Relaxed structures from a DFT study of these cases:
- rutile TiO2 with 2 Al for Ti and 1 O vacancy in 8 formula units; lowest arrangement found, stress-free
- anatase TiO2 with 2 Al for Ti and 1 O vacancy in 8 formula units; lowest arrangement found, stress-free
- α-PbO2-type TiO2 with 2 Al for Ti and 1 O vacancy in 8 formula units; lowest arrangement found, stress-free
- brookite TiO2 with 2 Al for Ti and 1 O vacancy in 8 formula units; lowest arrangement found, stress-free
- corundum Al2O3; stress-free

They can include metastable forms, forms that only their symmetry keeps from distorting, and reference structures, such as a clean host or a free molecule. Many lattices were held, and may come from another functional. Learned potentials proposed many of the starting structures, and made any amorphous part.

A crystal, started in the rutile structure (Al2Ti6O15), loosely relaxed in PBEsol with the lattice free:
{"group": "Imm2", "cell": {"a": 6.335, "b": 11.75, "c": 6.538}, "sites": [["Al", "4d", 0, 0.358, 0.0259], ["O", "2a", 0, 0, 0.2046], ["O", "2a", 0, 0, 0.8102], ["O", "2b", 0, 0.5, 0.1489], ["O", "4d", 0, 0.2445, 0.2088], ["O", "4d", 0, 0.2532, 0.8149], ["O", "8e", 0.1917, 0.3814, 0.5022], ["O", "8e", 0.2026, 0.1256, 0.506], ["Ti", "2a", 0, 0, 0.5229], ["Ti", "2b", 0, 0.5, 0.4298], ["Ti", "4d", 0, 0.1238, 0.0216], ["Ti", "4d", 0, 0.2477, 0.5266]]}

A crystal, started in the rutile structure (2 Al, 15 O and 6 Ti atoms), loosely relaxed in PBEsol with the lattice free:
23
Lattice="4.652 4.6539 0.0244 4.4737 -4.4756 -0.0009 -4.578 -0.1055 -5.8813" pbc="T T T"
O -1.443 -1.434 -5.869
O 1.371 1.382 -5.856
O 2.952 -1.512 -5.809
Al 4.234 -0.232 -5.827
Ti -0.076 -0.01 -5.809
O 3.668 0.912 -4.456
Ti 2.261 2.254 -4.513
O 0.902 3.679 -4.454
O 0.878 -0.926 -4.368
O -0.93 0.885 -4.371
Al 2.358 -2.116 -4.21
O 1.349 -3.121 -2.976
Ti 4.673 0.183 -2.958
O 3.257 3.268 -2.988
Ti 0.129 0.047 -2.869
O 1.43 1.433 -2.892
O 3.173 -1.291 -2.837
Ti 2.461 2.488 -1.645
Ti 2.31 -2.222 -1.494
O 3.579 -3.663 -1.363
O 0.807 -0.889 -1.364
O 5.43 -0.809 -1.443
O 3.651 0.968 -1.436

A crystal, started in the rutile structure (Al2Ti6O15), loosely relaxed in PBEsol with the lattice free:
{"group": "Cm", "cell": {"a": 13.413, "b": 6.336, "c": 6.5, "beta": 118.34}, "sites": [["Al", "2a", 0.1152, 0.5, 0.1212], ["Al", "2a", 0.391, 0, 0.9162], ["O", "2a", 0.0011, 0.5, 0.2111], ["O", "2a", 0.2378, 0.5, 0.0429], ["O", "2a", 0.2379, 0.5, 0.4362], ["O", "2a", 0.2494, 0, 0.9044], ["O", "2a", 0.4847, 0.5, 0.6901], ["O", "2a", 0.4903, 0.5, 0.3026], ["O", "2a", 0.4953, 0, 0.8066], ["O", "4b", 0.1204, 0.2977, 0.6222], ["O", "4b", 0.1226, 0.1942, 0.123], ["O", "4b", 0.3618, 0.1921, 0.3672], ["O", "4b", 0.3695, 0.2976, 0.8696], ["Ti", "2a", 0.0959, 0, 0.6222], ["Ti", "2a", 0.2441, 0, 0.1792], ["Ti", "2a", 0.2505, 0.5, 0.7445], ["Ti", "2a", 0.3497, 0.5, 0.345], ["Ti", "2a", 0.4962, 0, 0.5112], ["Ti", "2a", 0.498, 0.5, 0.0171]]}

A crystal, started in the rutile structure (Al2Ti6O15), relaxed in PBEsol with the lattice free:
{"group": "Cm", "cell": {"a": 13.428, "b": 6.325, "c": 6.539, "beta": 118.58}, "sites": [["Al", "2a", 0.3696, 0.5, 0.3679], ["Al", "2a", 0.3977, 0, 0.9197], ["O", "2a", 0.0003, 0.5, 0.8081], ["O", "2a", 0.0094, 0.5, 0.2145], ["O", "2a", 0.2542, 0.5, 0.0559], ["O", "2a", 0.2545, 0.5, 0.4515], ["O", "2a", 0.2572, 0, 0.9064], ["O", "2a", 0.4911, 0.5, 0.6887], ["O", "2a", 0.4968, 0.5, 0.3055], ["O", "4b", 0.1281, 0.2992, 0.6278], ["O", "4b", 0.1326, 0.1907, 0.1278], ["O", "4b", 0.3714, 0.1956, 0.3699], ["O", "4b", 0.3801, 0.2971, 0.8782], ["Ti", "2a", 0.1031, 0, 0.6237], ["Ti", "2a", 0.1336, 0.5, 0.1616], ["Ti", "2a", 0.2535, 0.5, 0.7705], ["Ti", "2a", 0.2547, 0, 0.1831], ["Ti", "2a", 0.4973, 0, 0.5249], ["Ti", "2a", 0.4997, 0.5, 0.0165]]}

A crystal, started in the rutile structure (Al2Ti6O15), relaxed in r2SCAN+rVV10 with the lattice free:
{"group": "Cm", "cell": {"a": 13.43, "b": 6.316, "c": 6.508, "beta": 118.38}, "sites": [["Al", "2a", 0.3696, 0.5, 0.3687], ["Al", "2a", 0.3976, 0, 0.9189], ["O", "2a", 0.0008, 0.5, 0.8092], ["O", "2a", 0.0083, 0.5, 0.2132], ["O", "2a", 0.2545, 0.5, 0.057], ["O", "2a", 0.2548, 0.5, 0.4518], ["O", "2a", 0.2577, 0, 0.9077], ["O", "2a", 0.4915, 0.5, 0.6886], ["O", "2a", 0.4955, 0.5, 0.3045], ["O", "4b", 0.1283, 0.2989, 0.6269], ["O", "4b", 0.1324, 0.1905, 0.1293], ["O", "4b", 0.3714, 0.1962, 0.3716], ["O", "4b", 0.3798, 0.2961, 0.8772], ["Ti", "2a", 0.1036, 0, 0.6228], ["Ti", "2a", 0.1335, 0.5, 0.1603], ["Ti", "2a", 0.254, 0.5, 0.769], ["Ti", "2a", 0.255, 0, 0.1853], ["Ti", "2a", 0.4974, 0, 0.5235], ["Ti", "2a", 0.4995, 0.5, 0.0157]]}

A crystal, started in the rutile structure (Al2Ti6O15), relaxed in LDA with the lattice free:
{"group": "Cm", "cell": {"a": 13.325, "b": 6.275, "c": 6.464, "beta": 118.51}, "sites": [["Al", "2a", 0.3694, 0.5, 0.3686], ["Al", "2a", 0.3976, 0, 0.9189], ["O", "2a", 0.0018, 0.5, 0.8104], ["O", "2a", 0.0091, 0.5, 0.2157], ["O", "2a", 0.2537, 0.5, 0.0559], ["O", "2a", 0.2543, 0.5, 0.4527], ["O", "2a", 0.2571, 0, 0.9065], ["O", "2a", 0.4908, 0.5, 0.69], ["O", "2a", 0.4961, 0.5, 0.3051], ["O", "4b", 0.1281, 0.2988, 0.6274], ["O", "4b", 0.1324, 0.1907, 0.1288], ["O", "4b", 0.3714, 0.1961, 0.3711], ["O", "4b", 0.3798, 0.2964, 0.8776], ["Ti", "2a", 0, 0, 0.0161], ["Ti", "2a", 0.1033, 0, 0.6242], ["Ti", "2a", 0.1334, 0.5, 0.1577], ["Ti", "2a", 0.254, 0.5, 0.7673], ["Ti", "2a", 0.2548, 0, 0.1848], ["Ti", "2a", 0.498, 0, 0.5225]]}

A crystal, started in the columbite structure (2 Al, 15 O and 6 Ti atoms), loosely relaxed in PBEsol with the lattice free:
23
Lattice="-0.044 -0.0282 4.879 4.5979 5.4808 -0.0722 -4.4307 5.343 0.009" pbc="T T T"
O -1.124 2.017 0.242
O 3.589 4.801 0.307
O -0.795 4.777 0.389
O -1.05 7.416 0.429
Ti -2.182 3.614 1.003
Ti 0.151 0.978 1.191
Ti 2.469 3.662 1.255
Ti 0.01 6.38 1.528
O 1.449 7.424 1.926
O -3.354 4.649 2.012
O 1.327 2.031 2.11
O 1.138 4.801 2.117
O -1.086 3.266 2.653
O 3.608 6.056 2.723
O -1.028 8.626 2.844
O -0.837 6.023 3.073
Al 2.599 7.427 3.389
Ti 0.03 4.281 3.599
Ti 0.151 9.984 3.565
Al -2.14 7.212 3.747
O 1.409 8.609 4.279
O 1.328 3.331 4.509
O -3.314 5.911 4.505

A crystal, started in the columbite structure (2 Al, 15 O and 6 Ti atoms), relaxed in PBEsol with the lattice free:
23
Lattice="0.0552 0.0327 4.8719 4.6349 5.5527 0.0874 -4.3946 5.3541 -0.0144" pbc="T T T"
O -0.958 4.79 0.258
O -1.034 7.508 0.401
O 3.574 4.942 0.466
O -1.247 2.072 0.631
Al -0.045 6.095 1.055
Al -2.046 3.717 1.151
Ti 2.411 3.717 1.209
Ti 0.196 0.898 1.337
O -3.33 4.682 2.031
O 1.146 4.927 1.967
O 1.295 2.16 2.085
O -0.833 6.125 2.724
O -1.218 3.34 2.809
O -0.922 8.811 2.829
O 3.662 6.209 2.972
Ti 0.075 4.454 3.516
Ti -1.998 7.201 3.709
Ti 0.247 9.941 3.741
Ti 2.569 7.282 4.061
O 1.378 3.466 4.458
O -3.289 6.08 4.502
O 1.189 6.223 4.501
O 1.495 8.879 4.648

A crystal, started in the columbite structure (2 Al, 15 O and 6 Ti atoms), loosely relaxed in r2SCAN+rVV10 with the lattice free:
23
Lattice="0.0544 0.0322 4.8719 4.6177 5.5419 0.0864 -4.3909 5.3543 -0.0143" pbc="T T T"
O -0.963 4.786 0.268
O -1.036 7.498 0.403
O 3.559 4.936 0.462
O -1.246 2.078 0.622
Al -0.055 6.089 1.057
Al -2.045 3.713 1.153
Ti 2.4 3.713 1.212
Ti 0.188 0.899 1.334
O -3.319 4.685 2.028
O 1.141 4.93 1.967
O 1.284 2.162 2.085
O -0.841 6.115 2.72
O -1.223 3.336 2.804
O -0.923 8.797 2.83
O 3.639 6.192 2.964
Ti 0.069 4.456 3.521
Ti -1.997 7.198 3.707
Ti 0.247 9.933 3.741
Ti 2.549 7.271 4.053
O 1.366 3.457 4.46
O -3.289 6.074 4.496
O 1.172 6.21 4.504
O 1.478 8.866 4.659

A crystal, started in the columbite structure (2 Al, 15 O and 6 Ti atoms), loosely relaxed in LDA with the lattice free:
23
Lattice="0.0516 0.0359 4.8366 4.5785 5.47 0.0882 -4.3783 5.3054 -0.0074" pbc="T T T"
O -0.972 4.738 0.26
O -1.045 7.434 0.402
O 3.529 4.885 0.469
O -1.237 2.053 0.63
Al -0.061 6.035 1.047
Al -2.045 3.673 1.158
Ti 2.367 3.661 1.21
Ti 0.18 0.874 1.32
O -3.321 4.632 2.028
O 1.121 4.883 1.953
O 1.275 2.139 2.068
O -0.856 6.057 2.701
O -1.231 3.296 2.803
O -0.957 8.713 2.819
O 3.613 6.119 2.949
Ti 0.067 4.417 3.502
Ti -2.001 7.129 3.681
Ti 0.22 9.825 3.736
Ti 2.534 7.188 4.027
O 1.349 3.422 4.431
O 1.145 6.133 4.447
O -3.287 6.01 4.469
O 1.446 8.76 4.634

A crystal, started in the brookite structure (2 Al, 15 O and 6 Ti atoms), loosely relaxed in PBEsol with the lattice free:
23
Lattice="-0.0861 0.0679 5.0962 -0.1815 5.4851 0.0722 -9.249 0.3054 0.1541" pbc="T T T"
O -7.285 2.449 0.353
O -6.9 5.138 0.444
Al -3.272 1.927 0.675
Ti -1.455 4.863 0.656
O -9.219 1.066 1.104
O -4.415 0.728 1.558
O -0.235 3.565 1.639
Ti -8.231 2.569 1.966
Ti -6.171 5.481 2.182
O -2.349 4.731 2.334
O -2.574 2.028 2.385
O -6.843 3.713 2.799
O -7.151 1.093 2.952
Al -3.284 0.42 3.063
Ti -1.386 3.216 3.258
O -9.282 2.229 3.636
O -5.015 5.118 3.717
O -0.325 4.713 4.179
Ti -6.101 3.784 4.548
Ti -8.234 0.925 4.615
O -2.597 0.625 4.785
O -2.242 3.293 4.944
O -4.757 2.845 5.089

A crystal, started in the brookite structure (Al2Ti6O15), loosely relaxed in PBEsol with the lattice free:
{"group": "P-1", "cell": {"a": 5.125, "b": 5.495, "c": 9.28, "alpha": 86.52, "beta": 88.05, "gamma": 89.77}, "sites": [["Al", "2i", 0.1269, 0.0927, 0.1233], ["O", "1f", 0.5, 0, 0.5], ["O", "2i", 0.0328, 0.1381, 0.7375], ["O", "2i", 0.0528, 0.663, 0.7668], ["O", "2i", 0.1778, 0.8548, 0.9914], ["O", "2i", 0.1944, 0.3808, 0.5213], ["O", "2i", 0.3123, 0.3514, 0.0075], ["O", "2i", 0.4393, 0.6013, 0.2756], ["O", "2i", 0.4417, 0.092, 0.2191], ["Ti", "2i", 0.0933, 0.5455, 0.3485], ["Ti", "2i", 0.3698, 0.6435, 0.8912], ["Ti", "2i", 0.378, 0.1384, 0.6604]]}

A crystal, started in the brookite structure (2 Al, 15 O and 6 Ti atoms), loosely relaxed in PBEsol with the lattice free:
23
Lattice="0.0859 0.0369 5.1121 0.1427 5.4814 0.0391 -9.2424 -0.2413 -0.1541" pbc="T T T"
O -7.25 1.857 0.219
O -6.622 4.675 0.19
Al -3.508 1.845 0.57
Ti -1.497 4.598 0.603
O -4.65 3.3 0.928
O -4.528 0.62 1.561
O -0.18 3.366 1.617
Ti -5.569 4.758 1.763
Ti -7.866 2.228 1.959
O -2.487 1.801 2.207
O -2.106 4.655 2.403
O -7.13 0.485 2.595
O -6.721 3.332 2.793
Ti -1.393 2.931 3.048
Al -3.488 0.416 3.168
O -9.067 1.774 3.43
O -4.572 4.498 3.475
O -4.491 1.751 4.09
Ti -7.831 0.458 4.309
Ti -5.531 3.218 4.371
O -2.557 0.455 4.818
O -2.107 3.162 4.837
O 0.115 5.188 4.89

A crystal, started in the brookite structure (2 Al, 15 O and 6 Ti atoms), relaxed in PBEsol with the lattice free:
23
Lattice="-0.07 0.0742 5.0895 -0.1173 5.4648 0.0786 -9.1949 0.1968 0.1242" pbc="T T T"
O -7.24 2.381 0.283
O -6.968 5.12 0.403
O -4.815 3.263 0.581
Ti -1.324 5.013 0.648
Ti -3.415 2.248 0.82
O -9.215 1.073 1.044
O -4.555 0.83 1.618
O -0.263 3.64 1.626
Ti -8.15 2.535 1.927
Ti -6.232 5.329 2.128
O -2.36 4.805 2.32
O -2.687 2.188 2.516
O -7.205 0.981 2.925
O -6.918 3.647 2.889
Ti -3.403 0.392 3.112
Ti -1.228 3.356 3.334
O -9.248 2.193 3.609
O -5.021 4.9 3.65
O -0.311 4.817 4.171
Al -8.152 0.957 4.572
Al -6.26 3.796 4.611
O -2.736 0.801 4.858
O -2.287 3.474 4.911

A crystal, started in the brookite structure (2 Al, 15 O and 6 Ti atoms), loosely relaxed in r2SCAN+rVV10 with the lattice free:
23
Lattice="-0.0348 0.0634 5.0818 -0.0626 5.4291 0.0673 -9.1298 0.1055 0.0623" pbc="T T T"
O -7.116 2.249 0.188
O -6.882 5 0.302
Ti -1.255 4.983 0.638
O -4.805 3.363 0.704
Ti -3.403 2.285 0.847
O -9.137 0.991 0.949
O -4.539 0.849 1.637
O -0.202 3.606 1.605
Ti -8.019 2.388 1.844
Ti -6.069 5.126 2.002
O -2.272 4.791 2.312
O -2.636 2.181 2.502
O -7.127 0.808 2.817
O -6.804 3.487 2.827
Ti -3.384 0.375 3.125
Ti -1.16 3.321 3.314
O -9.132 2.064 3.532
O -4.873 4.71 3.567
O -0.23 4.766 4.147
Al -8.045 0.84 4.47
Al -6.137 3.675 4.536
O -2.724 0.809 4.854
O -2.243 3.463 4.894

A crystal, started in the brookite structure (2 Al, 15 O and 6 Ti atoms), loosely relaxed in LDA with the lattice free:
23
Lattice="-0.0318 0.0675 5.0455 -0.0572 5.378 0.0719 -9.0586 0.0964 0.0572" pbc="T T T"
O -7.052 2.215 0.183
O -6.827 4.948 0.3
Ti -1.256 4.94 0.633
O -4.771 3.357 0.738
O -9.07 0.974 0.941
Ti -3.374 2.272 0.86
O -4.492 0.842 1.625
O -0.205 3.572 1.587
Ti -7.955 2.356 1.826
Ti -6.001 5.057 1.976
O -2.252 4.742 2.293
O -2.61 2.163 2.499
O -7.066 0.785 2.778
O -6.744 3.442 2.8
Ti -3.354 0.375 3.107
Ti -1.146 3.303 3.288
O -9.052 2.042 3.497
O -4.82 4.653 3.544
O -0.226 4.725 4.114
Al -7.978 0.826 4.428
Al -6.078 3.634 4.501
O -2.706 0.809 4.829
O -2.228 3.432 4.858
